Relaxed structures: Fm-3m LiBr(100) on Fm-3m K2Se(111)

5 cells of LiBr(100) on 3 of K2Se(111), with [001] along [10-1]; the film is strained by +3.1% and −0.8% in the plane and −0.5% along its normal. The learned potential PET-MAD placed the film on the substrate, for up to three pairs of terminations. DFT then relaxed up to 6 Å on each side of the interface, with the rest of the substrate held and the rest of the film rigid, and the same atoms of each slab alone.

The interface (35 Br, 30 K, 35 Li and 15 Se atoms), relaxed in r2SCAN+rVV10:
115
Lattice="5.3996 0 0 -2.6998 14.0285 0 0 0 53.76" pbc="T T F"
K 2.698 1.564 7.288
K -0.002 6.24 7.288
K 2.698 10.916 7.288
Se 0 3.121 8.364
Se 2.7 7.797 8.364
Se 0 12.473 8.364
K 0.006 0.008 9.495
K 2.705 4.685 9.495
K 0.006 9.361 9.495
K 0 3.117 11.683
K 2.7 7.794 11.683
K 0 12.47 11.683
Se 0 0 12.785
Se 2.7 4.676 12.785
Se 0 9.352 12.785
K 2.7 1.559 13.888
K 0 6.235 13.888
K 2.7 10.911 13.888
K 0 0 16.092
K 2.7 4.676 16.092
K 0 9.352 16.092
Se 2.7 1.559 17.194
Se 0 6.235 17.194
Se 2.7 10.911 17.194
K 0 3.117 18.296
K 2.7 7.794 18.296
K 0 12.47 18.296
K 2.7 1.559 20.501
K 0 6.235 20.501
K 2.7 10.911 20.501
Se 0 3.117 21.603
Se 2.7 7.794 21.603
Se 0 12.47 21.603
K 5.389 0.005 22.718
K 2.709 4.676 22.734
K 0.004 9.353 22.721
K 0.028 3.132 24.935
K 2.716 7.793 24.924
K -0.033 12.478 24.913
Se 5.357 0.007 26.024
Se -0.001 9.364 26.027
Se 2.756 4.685 26.06
K 2.664 10.926 27.034
K 2.7 1.543 27.073
K 0.051 6.261 27.101
Br -1.304 7.822 30.126
Br -1.238 13.439 30.12
Br 4.044 2.232 30.157
Br 1.299 5.037 30.178
Br 1.481 10.649 30.188
Li 3.942 4.973 30.3
Li 1.488 13.47 30.261
Li 1.297 2.31 30.414
Li 1.412 7.918 30.353
Li -1.161 10.606 30.377
Li -1.273 13.438 32.829
Br 1.377 2.225 32.942
Li 4.07 2.211 32.898
Br 4.057 5.029 32.921
Li 1.351 5.06 32.88
Li -1.305 7.803 32.859
Br 1.395 7.845 32.927
Br -1.27 10.638 32.934
Li 1.438 10.672 32.906
Br 1.421 13.456 32.906
Li 1.397 2.228 35.618
Br 4.096 2.228 35.618
Br 1.397 5.034 35.618
Li 4.096 5.034 35.618
Br -1.303 7.84 35.618
Li 1.397 7.84 35.618
Li -1.303 10.645 35.618
Br 1.397 10.645 35.618
Br -1.303 13.451 35.618
Li 1.397 13.451 35.618
Br 1.397 2.228 38.326
Li 4.096 2.228 38.326
Li 1.397 5.034 38.326
Br 4.096 5.034 38.326
Li -1.303 7.84 38.326
Br 1.397 7.84 38.326
Br -1.303 10.645 38.326
Li 1.397 10.645 38.326
Li -1.303 13.451 38.326
Br 1.397 13.451 38.326
Li 1.397 2.228 41.034
Br 4.096 2.228 41.034
Br 1.397 5.034 41.034
Li 4.096 5.034 41.034
Br -1.303 7.84 41.034
Li 1.397 7.84 41.034
Li -1.303 10.645 41.034
Br 1.397 10.645 41.034
Br -1.303 13.451 41.034
Li 1.397 13.451 41.034
Br 1.399 2.225 43.699
Br 4.098 5.031 43.699
Br 1.399 7.837 43.699
Br -1.301 10.642 43.699
Br 1.399 13.448 43.699
Li 4.108 2.238 43.781
Li 1.408 5.044 43.781
Li -1.292 7.85 43.781
Li 1.408 10.655 43.781
Li -1.292 13.461 43.781
Li 1.395 2.233 46.251
Li 4.095 5.038 46.251
Li 1.395 7.844 46.251
Li -1.305 10.65 46.251
Li 1.395 13.456 46.251
Br 4.095 2.226 46.479
Br 1.395 5.032 46.479
Br -1.304 7.838 46.479
Br 1.395 10.643 46.479
Br -1.304 13.449 46.479

The strained slab of Fm-3m LiBr(100) alone (35 Br and 35 Li atoms), relaxed in r2SCAN+rVV10:
70
Lattice="5.3996 0 0 -2.6998 14.0285 0 0 0 30.24" pbc="T T F"
Br 4.099 2.237 6.967
Br 1.399 5.043 6.967
Br -1.301 7.849 6.967
Br 1.399 10.654 6.967
Br -1.301 13.46 6.967
Li 1.397 2.24 7.195
Li 4.097 5.045 7.195
Li 1.398 7.851 7.195
Li -1.302 10.657 7.195
Li 1.397 13.462 7.195
Br 1.399 2.239 9.747
Li 4.099 2.24 9.665
Li 1.399 5.046 9.665
Br 4.099 5.044 9.747
Br 1.399 7.85 9.747
Li -1.301 7.851 9.665
Br -1.3 10.655 9.747
Li 1.399 10.657 9.665
Li -1.301 13.463 9.665
Br 1.4 13.461 9.747
Li 1.399 2.24 12.412
Br 4.098 2.24 12.412
Br 1.399 5.045 12.412
Li 4.098 5.045 12.412
Br -1.301 7.851 12.412
Li 1.398 7.851 12.412
Li -1.301 10.657 12.412
Br 1.399 10.657 12.412
Br -1.301 13.462 12.412
Li 1.399 13.462 12.412
Br 1.399 2.24 15.12
Li 4.098 2.24 15.12
Li 1.399 5.045 15.12
Br 4.098 5.045 15.12
Li -1.301 7.851 15.12
Br 1.398 7.851 15.12
Br -1.301 10.657 15.12
Li 1.399 10.657 15.12
Li -1.301 13.462 15.12
Br 1.399 13.462 15.12
Li 1.399 2.24 17.828
Br 4.098 2.24 17.828
Br 1.399 5.045 17.828
Li 4.098 5.045 17.828
Br -1.301 7.851 17.828
Li 1.398 7.851 17.828
Li -1.301 10.657 17.828
Br 1.399 10.657 17.828
Br -1.301 13.462 17.828
Li 1.399 13.462 17.828
Br 1.401 2.237 20.493
Br 4.1 5.042 20.493
Br 1.401 7.848 20.493
Br -1.299 10.654 20.493
Br 1.401 13.459 20.493
Li 4.11 2.249 20.575
Li 1.41 5.055 20.575
Li -1.29 7.861 20.575
Li 1.41 10.667 20.575
Li -1.29 13.472 20.575
Li 1.397 2.244 23.045
Li 4.097 5.05 23.045
Li 1.397 7.856 23.045
Li -1.303 10.661 23.045
Li 1.397 13.467 23.045
Br 4.097 2.238 23.273
Br 1.397 5.043 23.273
Br -1.302 7.849 23.273
Br 1.397 10.655 23.273
Br -1.302 13.46 23.273
